Relaxed point defects in KTaSi2O7 (P4/mbm)

Each is one defect in a periodic cell, named by the atoms that it adds and removes. Nearby atoms may have rearranged, and its site needn't be the most stable one. Unless it was free, the lattice is the bulk crystal's, which may come from another functional.

B in place of one Si atom (BK8O56Si15Ta8, charge +1), loosely relaxed in r2SCAN:
88
Lattice="0 8.8109 -7.8799 8.8109 0 -7.8799 -8.8109 0 -7.8799" pbc="T T T"
O 0.013 8.781 -19.7
O 0.023 4.43 -17.897
O -3.732 6.277 -17.885
O -1.857 8.152 -17.883
O 2.553 5.093 -17.768
O 0.683 6.96 -17.764
Si -1.075 3.333 -17.351
Si -3.322 7.742 -17.367
Si 5.49 7.741 -17.366
Si 1.087 5.494 -17.23
O 0.007 0.025 -15.765
O -1.038 3.371 -15.763
O -4.381 4.412 -15.764
O -3.397 7.811 -15.778
O 5.417 7.802 -15.777
O 1.038 5.44 -15.641
Si -0.985 3.421 -14.166
B 1.079 5.485 -14.212
Si -3.317 7.741 -14.19
Si 5.488 7.742 -14.187
Ta 4.323 4.444 -13.778
O 2.461 5.127 -13.807
O 0.727 6.868 -13.811
Ta 0.039 8.728 -13.779
Ta 0.008 0.03 -13.749
O 1.89 0.63 -13.661
O 3.691 2.563 -13.677
Ta -4.374 4.412 -13.747
O -6.277 5.048 -13.656
O -3.773 6.293 -13.664
O 5.089 6.279 -13.66
O -8.166 6.939 -13.657
O -1.84 8.093 -13.673
O 6.943 8.196 -13.672
O -0.587 1.934 -13.628
O -2.471 3.814 -13.623
O 0.107 4.517 -13.627
O 4.402 8.807 -13.573
K -2.815 1.589 -11.853
K 1.574 2.891 -11.852
O -4.437 4.418 -11.819
O 4.291 4.451 -11.842
K -1.516 5.98 -11.847
K 7.243 5.977 -11.828
K -5.979 7.24 -11.83
K 2.817 7.227 -11.849
O 0.047 8.696 -11.842
O -4.398 0.009 -10.105
O 4.403 0 -10.098
O 0.001 4.407 -10.069
O -6.942 0.678 -10.008
O 1.867 0.694 -10.016
O -0.67 1.869 -9.987
O 8.16 1.878 -10.033
O 3.764 2.549 -9.998
O -5.067 2.552 -9.998
O -2.538 3.74 -9.987
O 6.282 3.759 -10.034
O 2.547 5.082 -9.954
O -3.716 6.276 -10.013
O 0.672 6.954 -9.951
O -1.859 8.173 -10
Ta 0.005 0.021 -9.834
Ta -4.386 4.413 -9.833
Ta 4.414 4.416 -9.803
Si -5.477 1.085 -9.487
Si 3.332 1.087 -9.486
Si -1.076 3.331 -9.451
Si 1.076 5.483 -9.444
O 0.015 0.008 -7.893
O -5.408 1.007 -7.898
O 3.395 1.012 -7.897
O -1.021 3.385 -7.864
O -4.399 4.423 -7.892
O 0.984 5.39 -7.862
Si -5.474 1.086 -6.31
Si 3.337 1.082 -6.307
Si -1.116 3.289 -6.271
Si 1.058 5.463 -6.273
O 1.875 0.682 -5.779
O -0.686 1.814 -5.769
O 3.792 2.537 -5.795
O -2.591 3.717 -5.767
O -4.366 0.037 -5.696
O -0.026 4.379 -5.66
K -2.835 1.57 -3.946
K 1.574 2.842 -3.949
Ta 0.008 0.011 -1.923

B in place of one Si atom (BK8O56Si15Ta8, atomic moments summing to 0.9 μB), loosely relaxed in r2SCAN:
88
Lattice="0 8.8109 -7.8799 8.8109 0 -7.8799 -8.8109 0 -7.8799" pbc="T T T"
O 0.005 8.783 -19.698
O -4.409 8.807 -17.983
O 4.39 8.794 -17.975
O 0.018 4.423 -17.896
O -3.737 6.269 -17.879
O -1.868 8.142 -17.884
O 2.545 5.086 -17.781
O 0.678 6.949 -17.778
Si -1.079 3.326 -17.351
Si -3.329 7.733 -17.362
Si 5.484 7.731 -17.36
Si 1.085 5.49 -17.232
O -0.004 0.015 -15.764
O -1.041 3.364 -15.763
O -4.388 4.399 -15.764
O -3.405 7.813 -15.774
O 5.407 7.8 -15.772
O 0.006 8.808 -15.767
O 1.03 5.431 -15.643
Si -0.989 3.413 -14.164
B 1.073 5.476 -14.211
Si -3.323 7.734 -14.185
Si 5.482 7.731 -14.182
Ta 0.002 0.02 -13.752
Ta -4.382 4.403 -13.75
Ta 4.322 4.43 -13.781
O 2.454 5.124 -13.803
O 0.723 6.857 -13.802
Ta 0.03 8.723 -13.779
O 1.888 0.614 -13.658
O 3.676 2.555 -13.667
O -3.787 6.289 -13.661
O 5.085 6.27 -13.654
O -1.847 8.076 -13.663
O 6.933 8.186 -13.662
O -0.593 1.926 -13.629
O -2.475 3.807 -13.624
O 0.103 4.505 -13.627
O -6.288 5.035 -13.647
O -8.175 6.925 -13.648
O 4.392 8.793 -13.565
K -2.819 1.584 -11.85
K 1.565 2.878 -11.852
O -4.431 4.408 -11.817
O 4.284 4.448 -11.839
K -1.524 5.968 -11.849
K 7.24 5.973 -11.825
K -5.989 7.227 -11.831
K 2.802 7.21 -11.847
O 0.045 8.689 -11.837
O -0.008 4.395 -10.063
O -6.947 0.669 -10.001
O 1.862 0.689 -10.01
O -0.679 1.861 -9.987
O 8.155 1.873 -10.032
O -5.075 2.538 -10.001
O 3.763 2.533 -9.998
O -2.543 3.729 -9.986
O 6.28 3.752 -10.035
O -3.717 6.267 -10.009
O -1.872 8.167 -10.001
O 2.534 5.071 -9.946
O 0.664 6.938 -9.943
Ta -0.001 0.007 -9.847
Ta -4.398 4.404 -9.848
Ta 4.403 4.407 -9.827
Ta 0.003 8.808 -9.827
Si -5.483 1.076 -9.482
Si 3.326 1.077 -9.48
Si -1.086 3.318 -9.446
Si 1.066 5.47 -9.434
O -5.403 0.996 -7.894
O 3.397 0.998 -7.892
O -1.03 3.37 -7.859
O -4.407 4.411 -7.889
O 0.965 5.366 -7.854
Si -5.479 1.079 -6.305
Si 3.33 1.072 -6.302
Si -1.124 3.276 -6.265
Si 1.049 5.45 -6.266
O 1.869 0.674 -5.772
O -0.694 1.808 -5.758
O 3.786 2.524 -5.785
O -2.594 3.704 -5.757
O -4.365 0.036 -5.688
O -0.035 4.368 -5.652
K -2.837 1.563 -3.941
K 1.571 2.833 -3.947

B in place of one Si atom (BK16O112Si31Ta16, charge -1), relaxed in r2SCAN:
176
Lattice="8.8109 8.8109 -7.8799 8.8109 -8.8109 -7.8799 -8.8109 8.8109 -7.8799" pbc="T T T"
O 9.424 6.941 -21.526
O 6.918 8.208 -21.521
O 13.21 4.405 -19.692
K 7.234 5.97 -19.702
O 8.802 8.813 -19.69
K 5.993 10.4 -19.722
O 4.407 13.209 -19.69
O 8.811 4.396 -17.952
O 4.413 8.818 -17.959
O 3.734 2.535 -17.876
O 12.562 2.53 -17.868
O 6.269 3.737 -17.886
O 11.353 5.065 -17.851
O 5.076 6.278 -17.876
O 9.484 6.935 -17.862
O 6.946 8.136 -17.862
O 3.733 11.352 -17.861
O 2.529 13.888 -17.861
O 2.535 5.085 -17.804
Ta 4.391 4.411 -17.725
Ta 8.811 8.806 -17.733
Ta 4.401 13.217 -17.732
Si 7.72 3.322 -17.343
Si 9.889 5.472 -17.337
Si 5.484 7.732 -17.344
Si 3.327 9.889 -17.343
O 8.806 0 -15.755
O 3.405 1.001 -15.757
O 12.218 0.999 -15.757
O 7.783 3.392 -15.755
O 4.399 4.408 -15.77
O 5.409 7.811 -15.755
O 3.407 9.814 -15.755
O 9.807 5.397 -15.75
O 0.991 14.213 -15.749
O 1.003 5.405 -15.638
Si 5.481 -1.076 -14.166
Si 14.29 -1.078 -14.168
Si 3.323 1.085 -14.168
Si 12.138 1.074 -14.168
Si 7.657 3.34 -14.162
B 1.078 5.482 -14.216
Si 9.888 5.453 -14.159
Si 5.482 7.733 -14.166
Si 3.33 9.886 -14.166
Si -1.065 12.062 -14.162
Si 1.047 14.293 -14.159
Si -0.98 3.425 -14.146
Ta -0.012 0.041 -13.768
Ta 8.799 0.019 -13.773
Ta 4.248 4.464 -13.789
O 2.451 5.115 -13.755
O 0.711 6.856 -13.756
Ta 0.06 8.653 -13.79
Ta 8.817 8.793 -13.767
Ta 4.388 13.222 -13.767
O 10.663 0.718 -13.652
O 6.956 8.112 -13.651
O 3.71 11.359 -13.65
O 9.488 -1.858 -13.65
O 6.943 -0.684 -13.644
O 4.417 0.018 -13.556
O 13.174 -0.042 -13.55
O 1.877 0.628 -13.644
O -0.603 1.933 -13.615
O 8.091 1.871 -13.644
O 12.614 2.513 -13.64
O 3.687 2.551 -13.643
O 6.209 3.763 -13.645
O 8.781 4.397 -13.557
O 0.1 4.505 -13.598
O 11.347 5.018 -13.647
O 5.028 6.295 -13.633
O 9.501 6.926 -13.639
O -1.853 8.091 -13.644
O 4.445 8.849 -13.551
O 1.892 9.432 -13.634
O -0.641 10.614 -13.645
O -0.009 13.185 -13.557
O 2.52 13.903 -13.638
K 2.786 7.188 -11.865
O 13.196 -4.394 -11.82
K 7.264 -2.823 -11.79
K 2.818 -1.576 -11.824
K 11.617 -1.599 -11.786
O 8.822 -0.022 -11.819
K 5.952 1.611 -11.826
K 10.381 2.837 -11.822
K 1.567 2.896 -11.85
O 4.331 4.429 -11.813
K 7.193 5.943 -11.831
K -1.51 5.969 -11.85
O 0.026 8.737 -11.813
O 8.81 8.804 -11.812
K -2.798 10.363 -11.831
K 5.982 10.393 -11.802
K 1.54 11.597 -11.838
O 4.399 -0.004 -10.079
O -0.007 4.398 -10.064
O 8.802 4.406 -10.072
O -4.409 8.806 -10.079
O 4.393 8.8 -10.084
O 6.289 -5.062 -9.997
O 8.831 -4.386 -10.012
O 5.07 -2.538 -9.984
O 6.939 -0.67 -9.996
O 1.864 0.669 -9.99
O 10.682 0.673 -9.996
O -0.678 1.861 -9.971
O 8.14 1.864 -10.006
O 3.737 2.533 -9.988
O -2.544 3.73 -9.97
O 6.269 3.735 -9.997
O 2.529 5.071 -9.956
O -3.738 6.271 -9.991
O 5.082 6.27 -9.985
O 0.665 6.935 -9.955
O 9.471 6.948 -9.972
O -1.872 8.142 -9.989
O 6.935 8.156 -9.988
O 1.863 9.49 -9.984
O -0.673 10.674 -9.997
Ta 4.415 -4.411 -9.851
O 9.489 -1.87 -9.922
Ta 4.399 4.406 -9.865
Ta 0 8.805 -9.866
Ta 8.816 -0.014 -9.846
Si 5.484 -1.077 -9.465
Si 3.323 1.077 -9.465
Si 7.727 3.315 -9.463
Si 9.878 5.484 -9.456
Si -3.329 7.73 -9.465
Si 5.479 7.732 -9.466
Si -5.483 9.89 -9.465
Si 3.326 9.885 -9.465
Si 7.745 -5.472 -9.443
Si -1.084 3.321 -9.449
Si 1.069 5.475 -9.442
Si 9.898 -3.319 -9.324
O 8.798 -8.786 -7.872
O 7.774 -5.44 -7.859
O 4.432 -4.419 -7.872
O 5.407 -1 -7.877
O 0.008 -0.006 -7.87
O 8.814 -0.005 -7.89
O 3.395 0.996 -7.876
O -1.008 3.397 -7.861
O 7.798 3.378 -7.875
O -4.412 4.415 -7.87
O 4.405 4.401 -7.875
O 0.977 5.382 -7.858
O -3.408 7.801 -7.876
O 5.403 7.813 -7.877
Si 5.491 -1.083 -6.288
Si 3.33 1.074 -6.286
Si -1.082 3.324 -6.272
Si 1.08 5.485 -6.275
Ta 4.447 -4.417 -5.887
Ta 4.425 4.394 -5.894
O 5.035 -2.53 -5.765
O 1.875 0.653 -5.755
O -0.67 1.859 -5.758
O 3.724 2.536 -5.764
O -2.547 3.736 -5.758
O 6.277 3.686 -5.765
O 2.546 5.08 -5.769
O -3.753 6.28 -5.756
O 5.121 6.258 -5.773
O 6.339 -5.009 -5.734
O 4.424 0.01 -5.676
O -0.002 4.404 -5.654
K 2.837 -1.593 -3.942
K 1.584 2.86 -3.917
O 1.867 0.666 -2.105
O -0.658 1.883 -2.116
Ta -0.005 0.01 -1.972
